Relaxed surfaces of Ba3NiO4 (R-3c)

Miller indices refer to the conventional cell with roughly a = 7.8 Å, c = 16.7 Å. A slab's termination, or an adsorbate's site, needn't be the most stable one. Unless it was free, the lattice is the bulk crystal's, which may come from another functional.

A (0001) slab with H added as an adsorbate (24 Ba, 1 H, 8 Ni and 32 O atoms, net moment 15 μB), relaxed in RPBE with the first 47 atoms held:
65
Lattice="7.9493 0 0 0 13.7685 0 0 0 27.2555" pbc="T T F"
O 7.922 0.023 7.211
Ba 0.726 11.644 7.942
Ba 5.659 0.393 8.006
Ba 1.439 1.767 7.988
Ni 0.026 4.727 8.102
O 1.89 4.756 8.145
O 7.005 6.324 8.135
Ba 4.674 4.469 8.191
Ba 1.563 7.5 8.217
Ba 5.692 8.649 8.236
O 3.091 9.684 8.165
Ni 3.97 11.33 8.186
O 7.008 3.166 8.339
O 5.828 11.303 8.301
O 3.102 12.947 8.33
O 4.017 2.367 9.378
O 7.934 9.118 9.458
O 0.969 1.591 10.835
O 4.847 5.277 10.788
Ni 3.948 6.892 10.823
Ni 0.027 0.005 10.926
Ba 3.306 0.02 10.857
O 6.123 0.025 10.855
Ba 6.324 2.808 10.94
Ba 2.262 4.019 10.899
O 2.103 6.942 10.873
O 4.937 8.459 10.901
Ba 2.355 9.82 10.888
Ba 6.35 10.973 10.934
Ba 7.248 6.83 11.004
O 0.91 12.15 10.988
O 7.923 4.592 12.373
O 4.001 11.471 12.382
Ni 3.948 2.29 13.83
O 3.064 3.913 13.767
Ba 5.574 5.09 13.821
Ba 4.676 9.233 13.752
Ba 5.6 13.255 13.816
O 3.005 0.703 13.921
Ba 0.668 2.275 13.898
O 5.801 2.269 13.9
Ba 1.619 6.244 13.867
O 6.987 7.604 13.855
O 1.872 9.122 13.883
Ni 0.027 9.171 13.932
Ba 1.713 12.045 13.857
O 7.077 10.786 13.967
O 3.958 6.856 15.411
O 0.001 13.767 15.483
O 4.935 12.971 16.435
O 0.902 3.003 16.473
O 6.081 4.689 16.451
Ba 6.268 7.355 16.523
Ba 2.417 8.604 16.537
Ni 0.026 4.667 16.561
O 0.928 6.329 16.609
O 4.912 9.761 16.582
O 2.064 11.417 16.617
Ni 3.944 11.383 16.621
Ba 7.195 11.559 16.561
Ba 2.44 0.475 16.673
Ba 6.33 1.895 16.655
Ba 3.215 4.512 16.668
O 3.994 2.289 18.042
H 3.991 2.277 19.012

A (0001) slab with H added as an adsorbate (24 Ba, 1 H, 8 Ni and 32 O atoms, net moment 17 μB), relaxed in RPBE with the first 47 atoms held:
65
Lattice="7.9493 0 0 0 13.7685 0 0 0 27.2555" pbc="T T F"
O 7.922 0.023 7.211
Ba 0.726 11.644 7.942
Ba 5.659 0.393 8.006
Ba 1.439 1.767 7.988
Ni 0.026 4.727 8.102
O 1.89 4.756 8.145
O 7.005 6.324 8.135
Ba 4.674 4.469 8.191
Ba 1.563 7.5 8.217
Ba 5.692 8.649 8.236
O 3.091 9.684 8.165
Ni 3.97 11.33 8.186
O 7.008 3.166 8.339
O 5.828 11.303 8.301
O 3.102 12.947 8.33
O 4.017 2.367 9.378
O 7.934 9.118 9.458
O 0.969 1.591 10.835
O 4.847 5.277 10.788
Ni 3.948 6.892 10.823
Ni 0.027 0.005 10.926
Ba 3.306 0.02 10.857
O 6.123 0.025 10.855
Ba 6.324 2.808 10.94
Ba 2.262 4.019 10.899
O 2.103 6.942 10.873
O 4.937 8.459 10.901
Ba 2.355 9.82 10.888
Ba 6.35 10.973 10.934
Ba 7.248 6.83 11.004
O 0.91 12.15 10.988
O 7.923 4.592 12.373
O 4.001 11.471 12.382
Ni 3.948 2.29 13.83
O 3.064 3.913 13.767
Ba 5.574 5.09 13.821
Ba 4.676 9.233 13.752
Ba 5.6 13.255 13.816
O 3.005 0.703 13.921
Ba 0.668 2.275 13.898
O 5.801 2.269 13.9
Ba 1.619 6.244 13.867
O 6.987 7.604 13.855
O 1.872 9.122 13.883
Ni 0.027 9.171 13.932
Ba 1.713 12.045 13.857
O 7.077 10.786 13.967
O 3.98 6.89 15.312
O 7.928 13.74 15.289
O 0.855 3.02 16.501
Ni 0.016 4.614 16.545
O 6.127 4.734 16.478
O 0.906 6.215 16.493
O 4.84 9.833 16.474
O 2.144 11.434 16.519
O 4.972 12.956 16.491
Ba 6.314 7.445 16.591
Ba 2.354 8.617 16.609
Ni 3.95 11.454 16.552
Ba 7.238 11.468 16.614
Ba 2.423 0.595 16.784
Ba 6.217 1.803 16.761
Ba 3.306 4.504 16.828
O 3.97 2.295 17.487
H 0.011 9.183 17.808

A (0001) slab (24 Ba, 8 Ni and 32 O atoms, net moment 16 μB), relaxed in RPBE with the first 47 atoms held:
64
Lattice="7.9493 0 0 0 13.7685 0 0 0 27.2555" pbc="T T F"
O 7.922 0.023 7.211
Ba 0.726 11.644 7.942
Ba 5.659 0.393 8.006
Ba 1.439 1.767 7.988
Ni 0.026 4.727 8.102
O 1.89 4.756 8.145
O 7.005 6.324 8.135
Ba 4.674 4.469 8.191
Ba 1.563 7.5 8.217
Ba 5.692 8.649 8.236
O 3.091 9.684 8.165
Ni 3.97 11.33 8.186
O 7.008 3.166 8.339
O 5.828 11.303 8.301
O 3.102 12.947 8.33
O 4.017 2.367 9.378
O 7.934 9.118 9.458
O 0.969 1.591 10.835
O 4.847 5.277 10.788
Ni 3.948 6.892 10.823
Ni 0.027 0.005 10.926
Ba 3.306 0.02 10.857
O 6.123 0.025 10.855
Ba 6.324 2.808 10.94
Ba 2.262 4.019 10.899
O 2.103 6.942 10.873
O 4.937 8.459 10.901
Ba 2.355 9.82 10.888
Ba 6.35 10.973 10.934
Ba 7.248 6.83 11.004
O 0.91 12.15 10.988
O 7.923 4.592 12.373
O 4.001 11.471 12.382
Ni 3.948 2.29 13.83
O 3.064 3.913 13.767
Ba 5.574 5.09 13.821
Ba 4.676 9.233 13.752
Ba 5.6 13.255 13.816
O 3.005 0.703 13.921
Ba 0.668 2.275 13.898
O 5.801 2.269 13.9
Ba 1.619 6.244 13.867
O 6.987 7.604 13.855
O 1.872 9.122 13.883
Ni 0.027 9.171 13.932
Ba 1.713 12.045 13.857
O 7.077 10.786 13.967
O 3.99 6.948 15.301
O 7.91 13.694 15.37
O 0.863 3.116 16.427
O 4.92 12.903 16.429
O 6.09 4.768 16.456
Ba 6.229 7.417 16.524
Ba 2.408 8.569 16.537
Ni 7.947 4.735 16.563
O 0.88 6.379 16.592
O 4.913 9.744 16.617
O 2.084 11.312 16.613
Ba 7.25 11.595 16.564
Ba 6.262 1.9 16.747
Ni 3.949 11.343 16.656
Ba 2.529 0.529 16.763
Ba 3.243 4.428 16.809
O 3.997 2.277 17.53
